Relaxed structures from a DFT study of the etch step (*Ge)(*GeH)2GeH + H2O(g) + H2O(g) → (*GeH)2GeH(OH) + *GeH + H2O(g) (H2O breaking the Ge-Ge back bond, with a second H2O as the proton's relay) on Ge(110), with one H on each top Ge atom

They can include metastable forms, forms that only their symmetry keeps from distorting, and reference structures, such as a clean host or a free molecule. Many lattices were held, and may come from another functional. Learned potentials proposed many of the starting structures, and made any amorphous part.

A slab (60 Ge, 28 H and 2 O atoms), relaxed in r2SCAN+rVV10 with the first 24 atoms held:
90
Lattice="11.9997 0 0 0 11.3135 0 0 0 27.5" pbc="T T F"
H 2 0.518 6
H 6 0.518 6
H 10 0.518 6
H 0 3.724 6
H 4 3.724 6
H 8 3.724 6
H 2 6.175 6
H 6 6.175 6
H 10 6.175 6
H 0 9.381 6
H 4 9.381 6
H 8 9.381 6
Ge 2 1.414 7.253
Ge 6 1.414 7.253
Ge 10 1.414 7.253
Ge 0 2.828 7.253
Ge 4 2.828 7.253
Ge 8 2.828 7.253
Ge 2 7.071 7.253
Ge 6 7.071 7.253
Ge 10 7.071 7.253
Ge 0 8.485 7.253
Ge 4 8.485 7.253
Ge 8 8.485 7.253
Ge 2.001 0.002 9.236
Ge 6 0.001 9.237
Ge 10 0 9.238
Ge 0 4.244 9.237
Ge 4.001 4.242 9.242
Ge 8 4.243 9.237
Ge 2.002 5.655 9.237
Ge 6 5.657 9.24
Ge 10 5.655 9.236
Ge 0.003 9.901 9.236
Ge 4 9.903 9.233
Ge 7.999 9.899 9.237
Ge 1.999 1.414 11.232
Ge 5.996 1.411 11.232
Ge 9.998 1.414 11.234
Ge 0 2.831 11.232
Ge 3.998 2.832 11.245
Ge 7.996 2.829 11.233
Ge 2.011 7.063 11.237
Ge 6.001 7.061 11.242
Ge 10.006 7.067 11.231
Ge 0.008 8.482 11.229
Ge 4.007 8.486 11.227
Ge 8.004 8.478 11.229
Ge 2.002 -0.001 13.227
Ge 6.004 0.006 13.229
Ge 0.004 4.241 13.232
Ge 7.998 4.238 13.234
Ge 2.012 5.647 13.239
Ge 5.988 5.643 13.243
Ge 9.999 5.651 13.226
Ge 0.004 9.895 13.226
Ge 4.007 9.903 13.221
Ge 8 9.901 13.218
Ge 10.004 11.312 13.229
Ge 3.998 4.205 13.276
Ge 1.989 1.412 15.215
Ge 6.018 1.407 15.22
Ge 10 1.424 15.21
Ge 8.001 2.81 15.209
Ge 11.998 2.81 15.206
Ge 1.999 7.087 15.211
Ge 5.985 7.085 15.216
Ge 10.003 7.074 15.206
Ge 3.992 8.485 15.205
Ge 7.998 8.457 15.187
Ge 11.997 8.471 15.208
Ge 4.007 2.771 15.273
H 1.907 0.465 16.44
H 6.093 0.471 16.436
H 10.003 0.517 16.467
H 0 3.713 16.465
H 4.005 3.689 16.515
H 8.002 3.713 16.467
H 2.005 6.187 16.472
H 5.993 6.196 16.486
H 9.994 6.175 16.468
H 3.998 9.396 16.46
H 8.017 9.37 16.452
H 11.998 9.374 16.468
H 6.544 9.818 17.775
H 3.242 0.462 18.174
O 4.104 0.88 18.261
H 4.722 0.141 18.389
O 6.034 10.063 18.557
H 5.919 9.244 19.048

A slab (60 Ge, 28 H and 2 O atoms), relaxed in r2SCAN+rVV10 with the first 24 atoms held:
90
Lattice="11.9997 0 0 0 11.3135 0 0 0 27.5" pbc="T T F"
H 2 0.518 6
H 6 0.518 6
H 10 0.518 6
H 0 3.724 6
H 4 3.724 6
H 8 3.724 6
H 2 6.175 6
H 6 6.175 6
H 10 6.175 6
H 0 9.381 6
H 4 9.381 6
H 8 9.381 6
Ge 2 1.414 7.253
Ge 6 1.414 7.253
Ge 10 1.414 7.253
Ge 0 2.828 7.253
Ge 4 2.828 7.253
Ge 8 2.828 7.253
Ge 2 7.071 7.253
Ge 6 7.071 7.253
Ge 10 7.071 7.253
Ge 0 8.485 7.253
Ge 4 8.485 7.253
Ge 8 8.485 7.253
Ge 2.006 0.003 9.241
Ge 9.996 0.003 9.238
Ge 0.001 4.244 9.235
Ge 3.999 4.242 9.24
Ge 8 4.243 9.241
Ge 1.998 5.657 9.239
Ge 5.999 5.651 9.233
Ge 10.002 5.657 9.238
Ge 0 9.91 9.231
Ge 4.004 9.9 9.233
Ge 7.997 9.904 9.231
Ge 5.998 0.008 9.251
Ge 2.006 1.415 11.242
Ge 9.991 1.418 11.237
Ge 0 2.821 11.228
Ge 4.017 2.815 11.229
Ge 7.974 2.81 11.227
Ge 1.988 7.084 11.226
Ge 5.998 7.082 11.212
Ge 10.001 7.079 11.228
Ge 3.993 8.492 11.232
Ge 7.999 8.492 11.224
Ge 11.996 8.509 11.232
Ge 5.995 1.366 11.292
Ge 7.981 4.244 13.21
Ge 11.997 4.221 13.232
Ge 3.998 4.278 13.192
Ge 10.002 5.64 13.21
Ge 1.982 5.669 13.221
Ge 6.001 5.682 13.216
Ge 0.001 9.94 13.23
Ge 4.097 9.943 13.195
Ge 7.902 9.945 13.182
Ge 2.049 11.301 13.233
Ge 9.952 11.293 13.218
Ge 6.001 0.175 13.443
Ge 8.03 8.453 15.118
Ge 2.02 1.421 15.217
Ge 9.954 1.391 15.213
Ge 11.978 2.779 15.212
Ge 1.994 7.105 15.197
Ge 6.003 7.092 15.21
Ge 10.028 7.072 15.18
Ge 0 8.495 15.188
Ge 3.999 8.485 15.157
Ge 8.123 3.018 15.325
Ge 3.802 3.106 15.315
H 5.782 0.241 15.564
Ge 5.941 2.491 16.326
H 3.295 4.179 16.323
H 8.603 4.082 16.358
H 3.996 9.367 16.447
H 8.12 9.353 16.403
H 9.942 0.51 16.489
H 2.055 0.552 16.5
O 5.657 0.594 16.511
H 11.971 3.679 16.475
H 1.982 6.237 16.48
H 6.013 6.17 16.465
H 10.016 6.213 16.469
H 11.98 9.371 16.468
H 6.032 11.268 17.213
H 7.066 9.601 17.676
H 5.961 2.766 17.845
H 5.602 9.514 18.139
O 6.377 10.092 18.161

A slab (60 Ge, 28 H and 2 O atoms), relaxed in r2SCAN+rVV10 with the first 24 atoms held:
90
Lattice="11.9997 0 0 0 11.3135 0 0 0 27.5" pbc="T T F"
H 2 0.518 6
H 6 0.518 6
H 10 0.518 6
H 0 3.724 6
H 4 3.724 6
H 8 3.724 6
H 2 6.175 6
H 6 6.175 6
H 10 6.175 6
H 0 9.381 6
H 4 9.381 6
H 8 9.381 6
Ge 2 1.414 7.253
Ge 6 1.414 7.253
Ge 10 1.414 7.253
Ge 0 2.828 7.253
Ge 4 2.828 7.253
Ge 8 2.828 7.253
Ge 2 7.071 7.253
Ge 6 7.071 7.253
Ge 10 7.071 7.253
Ge 0 8.485 7.253
Ge 4 8.485 7.253
Ge 8 8.485 7.253
Ge 2.01 0.002 9.238
Ge 9.996 0 9.236
Ge 0.002 4.244 9.237
Ge 4.003 4.24 9.242
Ge 8 4.243 9.24
Ge 2.003 5.659 9.24
Ge 6 5.652 9.232
Ge 10.002 5.658 9.237
Ge 0.004 9.911 9.23
Ge 4.008 9.9 9.234
Ge 7.997 9.9 9.233
Ge 6.003 0.008 9.255
Ge 2.015 1.416 11.235
Ge 9.994 1.414 11.233
Ge 0.005 2.812 11.222
Ge 4.035 2.805 11.227
Ge 7.977 2.805 11.222
Ge 2.001 7.087 11.228
Ge 6.005 7.083 11.208
Ge 10.006 7.087 11.222
Ge 0.004 8.506 11.227
Ge 4.009 8.501 11.239
Ge 8.001 8.501 11.236
Ge 6.006 1.35 11.309
Ge 0.003 4.208 13.225
Ge 4.016 4.263 13.193
Ge 8 4.265 13.186
Ge 1.989 5.643 13.203
Ge 10.022 5.65 13.2
Ge 6.008 5.689 13.217
Ge 0.005 9.934 13.22
Ge 7.894 9.947 13.206
Ge 4.123 9.964 13.202
Ge 2.056 11.283 13.208
Ge 9.951 11.28 13.203
Ge 6.018 0.23 13.509
Ge 3.968 8.439 15.116
Ge 2.035 1.377 15.202
Ge 9.973 1.376 15.196
Ge 0.003 2.762 15.207
Ge 1.968 7.071 15.171
Ge 6.016 7.114 15.203
Ge 10.012 7.079 15.165
Ge 8.035 8.482 15.16
Ge 11.994 8.485 15.172
Ge 3.792 3.083 15.326
Ge 8.214 3.081 15.317
H 5.995 11.121 15.718
H 3.177 4.149 16.283
H 8.832 4.147 16.275
Ge 6.002 3.01 16.383
H 3.863 9.28 16.445
H 2.069 0.506 16.486
H 9.938 0.509 16.483
H 0.002 3.654 16.476
H 1.973 6.22 16.465
H 5.997 6.196 16.453
H 10.038 6.216 16.451
H 8.112 9.325 16.455
H 0.004 9.356 16.456
H 5.089 10.28 16.686
O 5.906 10.821 16.668
H 5.896 0.65 17.37
H 6.023 4.156 17.422
O 5.939 1.642 17.805
H 6.713 1.699 18.38

A slab (60 Ge, 28 H and 2 O atoms), relaxed in r2SCAN+rVV10 with the first 24 atoms held:
90
Lattice="11.9997 0 0 0 11.3135 0 0 0 27.5" pbc="T T F"
H 2 0.518 6
H 6 0.518 6
H 10 0.518 6
H 0 3.724 6
H 4 3.724 6
H 8 3.724 6
H 2 6.175 6
H 6 6.175 6
H 10 6.175 6
H 0 9.381 6
H 4 9.381 6
H 8 9.381 6
Ge 2 1.414 7.253
Ge 6 1.414 7.253
Ge 10 1.414 7.253
Ge 0 2.828 7.253
Ge 4 2.828 7.253
Ge 8 2.828 7.253
Ge 2 7.071 7.253
Ge 6 7.071 7.253
Ge 10 7.071 7.253
Ge 0 8.485 7.253
Ge 4 8.485 7.253
Ge 8 8.485 7.253
Ge 2.007 0 9.238
Ge 4.001 4.245 9.243
Ge 7.998 4.248 9.239
Ge 11.998 4.245 9.235
Ge 1.998 5.659 9.236
Ge 5.999 5.66 9.241
Ge 10 5.662 9.237
Ge 0.003 9.908 9.232
Ge 4.001 9.896 9.237
Ge 8.001 9.893 9.241
Ge 6.002 11.304 9.228
Ge 9.995 11.31 9.236
Ge 2.009 1.413 11.233
Ge 5.999 1.384 11.227
Ge 9.991 1.405 11.232
Ge 4.017 2.82 11.238
Ge 7.988 2.816 11.227
Ge 11.997 2.807 11.216
Ge 1.992 7.075 11.226
Ge 6 7.077 11.235
Ge 10.01 7.081 11.227
Ge 0.002 8.509 11.233
Ge 3.998 8.49 11.241
Ge 8.002 8.492 11.25
Ge 2.017 0.007 13.235
Ge 9.973 0.004 13.237
Ge 4.023 4.247 13.228
Ge 11.996 4.192 13.217
Ge 7.993 4.256 13.204
Ge 1.987 5.609 13.182
Ge 10.016 5.633 13.193
Ge 6.006 5.69 13.246
Ge 11.996 9.927 13.238
Ge 5.998 11.284 13.219
Ge 3.993 9.888 13.253
Ge 7.996 9.883 13.272
H 5.994 0.935 14.423
Ge 1.947 7.017 15.15
Ge 2.049 1.407 15.235
Ge 9.962 1.416 15.226
Ge 0.007 2.772 15.213
Ge 10.007 7.049 15.163
Ge 6.001 7.116 15.243
Ge 3.927 8.398 15.185
Ge 11.989 8.453 15.172
Ge 8.173 3.087 15.34
Ge 8.034 8.458 15.252
Ge 3.848 3.071 15.368
H 8.825 4.172 16.247
H 3.202 4.154 16.281
H 1.915 6.155 16.434
H 10.076 6.172 16.436
H 2.052 0.499 16.489
H 9.95 0.513 16.485
Ge 6.018 2.915 16.509
H 0.004 3.695 16.458
H 5.983 6.173 16.473
H 3.706 9.214 16.487
H 0.008 9.316 16.459
H 8.199 9.301 16.526
O 5.961 10.451 16.519
H 5.12 10.162 16.89
H 6.117 11.31 16.963
H 6.038 4.139 17.456
O 5.998 1.526 17.69
H 6.546 1.729 18.456

A slab (60 Ge, 28 H and 2 O atoms), relaxed in r2SCAN+rVV10 with the first 24 atoms held:
90
Lattice="11.9997 0 0 0 11.3135 0 0 0 27.5" pbc="T T F"
H 2 0.518 6
H 6 0.518 6
H 10 0.518 6
H 0 3.724 6
H 4 3.724 6
H 8 3.724 6
H 2 6.175 6
H 6 6.175 6
H 10 6.175 6
H 0 9.381 6
H 4 9.381 6
H 8 9.381 6
Ge 2 1.414 7.253
Ge 6 1.414 7.253
Ge 10 1.414 7.253
Ge 0 2.828 7.253
Ge 4 2.828 7.253
Ge 8 2.828 7.253
Ge 2 7.071 7.253
Ge 6 7.071 7.253
Ge 10 7.071 7.253
Ge 0 8.485 7.253
Ge 4 8.485 7.253
Ge 8 8.485 7.253
Ge 2.002 0.003 9.24
Ge 5.999 0 9.236
Ge 9.997 0.001 9.237
Ge 3.997 4.245 9.235
Ge 7.995 4.244 9.238
Ge 11.998 4.243 9.237
Ge 1.997 5.657 9.239
Ge 5.996 5.657 9.239
Ge 9.997 5.654 9.237
Ge 0 9.905 9.235
Ge 3.999 9.9 9.236
Ge 7.998 9.9 9.234
Ge 2.002 1.413 11.238
Ge 5.997 1.41 11.233
Ge 9.998 1.413 11.235
Ge -0.001 2.828 11.233
Ge 4.001 2.834 11.234
Ge 7.995 2.83 11.236
Ge 1.996 7.069 11.235
Ge 5.995 7.063 11.239
Ge 9.996 7.064 11.232
Ge 3.998 8.485 11.232
Ge 7.993 8.48 11.221
Ge 11.996 8.485 11.228
Ge 0.002 4.239 13.231
Ge 7.994 4.244 13.237
Ge 4.009 4.253 13.231
Ge 2.002 5.658 13.234
Ge 10.001 5.651 13.232
Ge 0 9.891 13.232
Ge 3.997 9.883 13.24
Ge 7.998 9.882 13.219
Ge 2.001 11.306 13.232
Ge 5.997 11.296 13.219
Ge 9.995 11.302 13.224
Ge 6.004 5.681 13.262
Ge 2.003 1.421 15.21
Ge 5.993 1.423 15.183
Ge 10.003 1.421 15.201
Ge 0.005 2.809 15.211
Ge 3.998 2.816 15.203
Ge 7.999 2.805 15.211
Ge 2.013 7.081 15.217
Ge 10.006 7.077 15.208
Ge 0.007 8.46 15.209
Ge 4.008 8.474 15.235
Ge 8.016 8.473 15.208
Ge 6.013 7.099 15.265
H 5.959 0.507 16.435
H 8.085 9.427 16.419
H 2.008 0.521 16.471
H 10.008 0.513 16.465
H 4.016 3.705 16.472
H 7.99 3.693 16.482
H 11.996 3.708 16.472
H 2 6.167 16.469
H 6.02 6.16 16.49
H 10.002 6.172 16.465
H 3.972 9.4 16.471
H 11.997 9.369 16.465
H 7.251 0.259 17.825
O 6.298 8.61 18.247
H 8.639 11.063 18.185
H 6.819 9.415 18.421
O 7.73 11.082 18.506
H 5.847 8.425 19.076

A slab (60 Ge, 28 H and 2 O atoms), relaxed in r2SCAN+rVV10 with the first 24 atoms held:
90
Lattice="11.9997 0 0 0 11.3135 0 0 0 27.5" pbc="T T F"
H 2 0.518 6
H 6 0.518 6
H 10 0.518 6
H 0 3.724 6
H 4 3.724 6
H 8 3.724 6
H 2 6.175 6
H 6 6.175 6
H 10 6.175 6
H 0 9.381 6
H 4 9.381 6
H 8 9.381 6
Ge 2 1.414 7.253
Ge 6 1.414 7.253
Ge 10 1.414 7.253
Ge 0 2.828 7.253
Ge 4 2.828 7.253
Ge 8 2.828 7.253
Ge 2 7.071 7.253
Ge 6 7.071 7.253
Ge 10 7.071 7.253
Ge 0 8.485 7.253
Ge 4 8.485 7.253
Ge 8 8.485 7.253
Ge 2.003 0.001 9.239
Ge 10.002 0.001 9.238
Ge -0.001 4.243 9.237
Ge 3.999 4.243 9.236
Ge 7.997 4.245 9.236
Ge 1.999 5.657 9.239
Ge 5.998 5.657 9.239
Ge 9.999 5.656 9.237
Ge 0.003 9.901 9.238
Ge 4.001 9.898 9.239
Ge 8.002 9.903 9.233
Ge 6 11.312 9.236
Ge 2.002 1.412 11.237
Ge 6.002 1.409 11.232
Ge 9.999 1.41 11.237
Ge 0 2.827 11.233
Ge 4.003 2.829 11.232
Ge 8 2.83 11.233
Ge 1.995 7.064 11.238
Ge 5.998 7.066 11.237
Ge 9.997 7.066 11.233
Ge 3.996 8.482 11.235
Ge 7.996 8.485 11.225
Ge 11.997 8.485 11.233
Ge 7.992 4.247 13.232
Ge 11.998 4.235 13.233
Ge 4.009 4.251 13.225
Ge 1.999 5.652 13.236
Ge 10 5.654 13.232
Ge 3.994 9.888 13.239
Ge 7.997 9.88 13.232
Ge 11.996 9.892 13.236
Ge 1.997 11.31 13.235
Ge 5.998 11.296 13.219
Ge 9.993 11.305 13.232
Ge 6.002 5.681 13.254
Ge 1.996 1.424 15.214
Ge 5.993 1.435 15.174
Ge 9.997 1.414 15.215
Ge 3.991 2.819 15.202
Ge 8.003 2.81 15.209
Ge 11.994 2.809 15.215
Ge 2.004 7.08 15.216
Ge 9.998 7.078 15.212
Ge 0 8.46 15.212
Ge 4.003 8.471 15.228
Ge 8.005 8.472 15.226
Ge 6.006 7.091 15.259
H 5.958 0.521 16.43
H 2.005 0.524 16.476
H 9.988 0.513 16.477
H 4.012 3.709 16.471
H 7.982 3.702 16.476
H 11.992 3.712 16.474
H 5.999 6.134 16.469
H 1.999 6.171 16.472
H 10.002 6.168 16.466
H 0 9.368 16.468
H 3.968 9.397 16.47
H 8.059 9.41 16.45
H 7.061 0.059 17.831
O 6.212 8.308 18.304
H 6.598 9.179 18.501
O 7.38 10.889 18.607
H 5.343 8.329 18.714
H 7.297 0.194 19.339

A slab (60 Ge, 28 H and 2 O atoms), relaxed in r2SCAN+rVV10 with the first 24 atoms held:
90
Lattice="11.9997 0 0 0 11.3135 0 0 0 27.5" pbc="T T F"
H 2 0.518 6
H 6 0.518 6
H 10 0.518 6
H 0 3.724 6
H 4 3.724 6
H 8 3.724 6
H 2 6.175 6
H 6 6.175 6
H 10 6.175 6
H 0 9.381 6
H 4 9.381 6
H 8 9.381 6
Ge 2 1.414 7.253
Ge 6 1.414 7.253
Ge 10 1.414 7.253
Ge 0 2.828 7.253
Ge 4 2.828 7.253
Ge 8 2.828 7.253
Ge 2 7.071 7.253
Ge 6 7.071 7.253
Ge 10 7.071 7.253
Ge 0 8.485 7.253
Ge 4 8.485 7.253
Ge 8 8.485 7.253
Ge 2 -0.001 9.238
Ge 10.002 0.001 9.239
Ge 3.998 4.245 9.234
Ge 7.998 4.241 9.238
Ge 11.998 4.245 9.235
Ge 1.998 5.658 9.237
Ge 6 5.656 9.239
Ge 9.997 5.656 9.237
Ge 0 9.9 9.237
Ge 4.002 9.901 9.236
Ge 8.003 9.901 9.236
Ge 6.002 11.312 9.236
Ge 1.996 1.408 11.235
Ge 6.001 1.408 11.231
Ge 9.999 1.406 11.239
Ge 3.999 2.824 11.223
Ge 8 2.826 11.233
Ge 11.996 2.828 11.23
Ge 1.996 7.07 11.233
Ge 6.002 7.066 11.238
Ge 9.996 7.063 11.237
Ge 3.999 8.483 11.23
Ge 8 8.486 11.231
Ge 11.994 8.484 11.232
Ge 9.999 0.007 13.248
Ge 3.999 4.247 13.211
Ge 7.998 4.209 13.249
Ge 11.994 4.237 13.23
Ge 6.011 5.645 13.233
Ge 9.988 5.645 13.233
Ge 1.994 5.654 13.227
Ge 3.999 9.892 13.231
Ge 8.002 9.897 13.233
Ge 11.993 9.892 13.234
Ge 1.996 11.304 13.231
Ge 5.998 11.307 13.226
Ge 1.984 1.421 15.207
Ge 5.997 1.41 15.209
Ge 9.999 1.418 15.243
Ge 3.994 2.791 15.165
Ge 11.991 2.816 15.213
Ge 2.001 7.074 15.21
Ge 6.002 7.079 15.209
Ge 9.998 7.075 15.211
Ge 0 8.46 15.212
Ge 4 8.463 15.208
Ge 8.003 8.468 15.212
Ge 7.997 2.796 15.251
H 5.935 0.499 16.449
H 3.976 3.71 16.428
H 2.007 0.523 16.469
H 10.04 0.488 16.474
H 0.015 3.726 16.466
H 7.976 3.752 16.464
H 2.007 6.167 16.467
H 5.999 6.173 16.471
H 9.998 6.171 16.47
H 0.003 9.362 16.472
H 4.003 9.363 16.47
H 7.996 9.372 16.472
H 5.156 3.246 17.829
O 8.066 1.599 18.227
H 7.241 2.09 18.394
O 5.742 3.171 18.596
H 7.958 0.768 18.697
H 6.024 4.074 18.77

A slab (60 Ge, 28 H and 2 O atoms), relaxed in r2SCAN+rVV10 with the first 24 atoms held:
90
Lattice="11.9997 0 0 0 11.3135 0 0 0 27.5" pbc="T T F"
H 2 0.518 6
H 6 0.518 6
H 10 0.518 6
H 0 3.724 6
H 4 3.724 6
H 8 3.724 6
H 2 6.175 6
H 6 6.175 6
H 10 6.175 6
H 0 9.381 6
H 4 9.381 6
H 8 9.381 6
Ge 2 1.414 7.253
Ge 6 1.414 7.253
Ge 10 1.414 7.253
Ge 0 2.828 7.253
Ge 4 2.828 7.253
Ge 8 2.828 7.253
Ge 2 7.071 7.253
Ge 6 7.071 7.253
Ge 10 7.071 7.253
Ge 0 8.485 7.253
Ge 4 8.485 7.253
Ge 8 8.485 7.253
Ge 2.001 0.002 9.239
Ge 5.999 -0.001 9.237
Ge 9.999 0.001 9.239
Ge 3.996 4.244 9.237
Ge 7.996 4.245 9.235
Ge 11.998 4.242 9.238
Ge 1.997 5.658 9.239
Ge 5.996 5.656 9.238
Ge 9.998 5.656 9.237
Ge 0.001 9.902 9.237
Ge 3.999 9.9 9.236
Ge 7.999 9.901 9.234
Ge 2 1.413 11.237
Ge 5.996 1.411 11.233
Ge 9.995 1.415 11.236
Ge 4 2.834 11.238
Ge 7.993 2.832 11.233
Ge 11.997 2.827 11.235
Ge 1.998 7.066 11.238
Ge 5.997 7.064 11.238
Ge 9.997 7.065 11.234
Ge 4 8.484 11.231
Ge 7.997 8.483 11.224
Ge 11.997 8.485 11.233
Ge 4.007 4.245 13.241
Ge 7.985 4.248 13.232
Ge 11.997 4.235 13.235
Ge 9.996 5.648 13.231
Ge 1.998 5.651 13.236
Ge 3.996 9.891 13.232
Ge 7.991 9.889 13.221
Ge 11.996 9.895 13.234
Ge 1.998 11.31 13.232
Ge 5.994 11.309 13.226
Ge 9.991 11.305 13.227
Ge 5.995 5.684 13.264
Ge 2.002 1.42 15.214
Ge 5.994 1.416 15.205
Ge 9.988 1.43 15.2
Ge 0 2.805 15.216
Ge 4.001 2.809 15.217
Ge 7.985 2.816 15.21
Ge 2 7.08 15.212
Ge 9.995 7.076 15.203
Ge 3.99 8.481 15.224
Ge 8.007 8.474 15.206
Ge 11.995 8.46 15.208
Ge 5.998 7.11 15.265
H 8.09 9.415 16.428
H 2.002 0.514 16.472
H 5.995 0.504 16.452
H 9.983 0.518 16.465
H 4.009 3.704 16.481
H 7.988 3.708 16.476
H 11.992 3.706 16.476
H 1.994 6.174 16.47
H 6.002 6.182 16.499
H 9.994 6.173 16.463
H 3.937 9.412 16.458
H 11.988 9.364 16.468
H 8.19 0.1 17.683
O 6.181 8.784 18.22
H 6.684 9.612 18.325
O 7.829 11.119 18.528
H 5.36 8.934 18.697
H 8.602 10.866 19.044

A slab (60 Ge, 26 H and 1 O atoms), relaxed in r2SCAN+rVV10 with the first 24 atoms held:
87
Lattice="11.9997 0 0 0 11.3135 0 0 0 27.5" pbc="T T F"
H 2 0.518 6
H 6 0.518 6
H 10 0.518 6
H 0 3.724 6
H 4 3.724 6
H 8 3.724 6
H 2 6.175 6
H 6 6.175 6
H 10 6.175 6
H 0 9.381 6
H 4 9.381 6
H 8 9.381 6
Ge 2 1.414 7.253
Ge 6 1.414 7.253
Ge 10 1.414 7.253
Ge 0 2.828 7.253
Ge 4 2.828 7.253
Ge 8 2.828 7.253
Ge 2 7.071 7.253
Ge 6 7.071 7.253
Ge 10 7.071 7.253
Ge 0 8.485 7.253
Ge 4 8.485 7.253
Ge 8 8.485 7.253
Ge 2 0.001 9.238
Ge 10.001 0.002 9.239
Ge -0.001 4.243 9.237
Ge 3.997 4.245 9.241
Ge 8 4.244 9.242
Ge 1.996 5.659 9.239
Ge 5.999 5.655 9.236
Ge 10.002 5.658 9.239
Ge 0 9.901 9.237
Ge 3.997 9.898 9.235
Ge 8.004 9.899 9.235
Ge 6.001 11.305 9.224
Ge 2.001 1.412 11.235
Ge 6.001 1.408 11.207
Ge 9.999 1.413 11.236
Ge 0 2.831 11.236
Ge 4.002 2.826 11.238
Ge 7.998 2.826 11.239
Ge 1.993 7.066 11.24
Ge 6 7.067 11.231
Ge 10.01 7.064 11.239
Ge 0.001 8.498 11.242
Ge 3.996 8.477 11.228
Ge 8.007 8.477 11.226
Ge 6.002 11.253 13.146
Ge 2.015 0.009 13.24
Ge 9.986 0.012 13.243
Ge 0.002 4.228 13.248
Ge 4.01 4.229 13.244
Ge 7.989 4.23 13.243
Ge 2.005 5.648 13.238
Ge 9.998 5.645 13.236
Ge 5.999 5.654 13.227
Ge 0 9.922 13.241
Ge 3.992 9.878 13.229
Ge 8.012 9.877 13.227
H 6.004 0.867 14.382
Ge 2.031 1.423 15.23
Ge 9.968 1.427 15.233
Ge 0.001 2.782 15.22
Ge 1.994 7.088 15.214
Ge 6.001 7.076 15.208
Ge 10.011 7.082 15.212
Ge 0 8.483 15.207
Ge 4.001 8.465 15.219
Ge 8.004 8.459 15.214
Ge 3.901 2.993 15.352
Ge 8.097 2.997 15.352
Ge 6 2.277 16.412
H 3.421 4.078 16.358
H 8.578 4.083 16.356
H 2.026 0.504 16.476
H 9.974 0.508 16.479
H 0.004 3.693 16.473
H 1.976 6.202 16.482
H 5.999 6.156 16.462
H 10.029 6.199 16.482
H 4.013 9.382 16.469
H 7.993 9.375 16.464
H 11.997 9.376 16.472
H 6.004 0.792 16.794
O 6 3.058 18.034
H 5.989 4.019 17.964

A slab (60 Ge, 26 H and 1 O atoms), relaxed in r2SCAN+rVV10 with the first 24 atoms held:
87
Lattice="11.9997 0 0 0 11.3135 0 0 0 27.5" pbc="T T F"
H 2 0.518 6
H 6 0.518 6
H 10 0.518 6
H 0 3.724 6
H 4 3.724 6
H 8 3.724 6
H 2 6.175 6
H 6 6.175 6
H 10 6.175 6
H 0 9.381 6
H 4 9.381 6
H 8 9.381 6
Ge 2 1.414 7.253
Ge 6 1.414 7.253
Ge 10 1.414 7.253
Ge 0 2.828 7.253
Ge 4 2.828 7.253
Ge 8 2.828 7.253
Ge 2 7.071 7.253
Ge 6 7.071 7.253
Ge 10 7.071 7.253
Ge 0 8.485 7.253
Ge 4 8.485 7.253
Ge 8 8.485 7.253
Ge 2 0.002 9.24
Ge 10.002 0.001 9.24
Ge -0.001 4.244 9.238
Ge 3.997 4.246 9.242
Ge 8.001 4.246 9.242
Ge 1.997 5.661 9.241
Ge 5.999 5.656 9.238
Ge 10.002 5.66 9.241
Ge 0.002 9.899 9.239
Ge 3.995 9.895 9.238
Ge 8.006 9.896 9.238
Ge 6 11.298 9.21
Ge 2.001 1.416 11.237
Ge 6 1.402 11.179
Ge 9.999 1.414 11.237
Ge 0 2.832 11.238
Ge 4.006 2.824 11.237
Ge 7.993 2.823 11.235
Ge 1.997 7.063 11.246
Ge 6.001 7.069 11.234
Ge 10.006 7.066 11.243
Ge 0.003 8.494 11.245
Ge 3.997 8.482 11.238
Ge 8.005 8.483 11.239
Ge 5.999 11.279 13.131
Ge 2.015 0.008 13.238
Ge 9.986 0.008 13.239
Ge 0.001 4.228 13.25
Ge 4.021 4.225 13.248
Ge 7.983 4.228 13.244
Ge 2.009 5.641 13.244
Ge 9.995 5.643 13.24
Ge 6.001 5.665 13.237
Ge 0 9.919 13.243
Ge 3.999 9.891 13.238
Ge 8 9.893 13.24
H 5.999 0.978 14.286
Ge 2.03 1.413 15.234
Ge 9.972 1.418 15.232
Ge 0.003 2.78 15.221
Ge 2 7.089 15.212
Ge 5.999 7.088 15.221
Ge 9.999 7.089 15.21
Ge 0 8.475 15.205
Ge 4 8.478 15.226
Ge 7.998 8.477 15.227
Ge 3.9 2.984 15.358
Ge 8.102 2.99 15.354
Ge 6.002 2.224 16.377
H 3.421 4.066 16.367
H 8.582 4.074 16.361
H 2.018 0.496 16.482
H 9.982 0.501 16.481
H 0.002 3.688 16.477
H 1.98 6.205 16.484
H 5.997 6.164 16.469
H 10.022 6.206 16.482
H 0 9.369 16.471
H 3.991 9.383 16.481
H 8.009 9.38 16.483
O 5.991 0.422 16.578
H 6.073 0.203 17.513
H 6.008 2.756 17.834
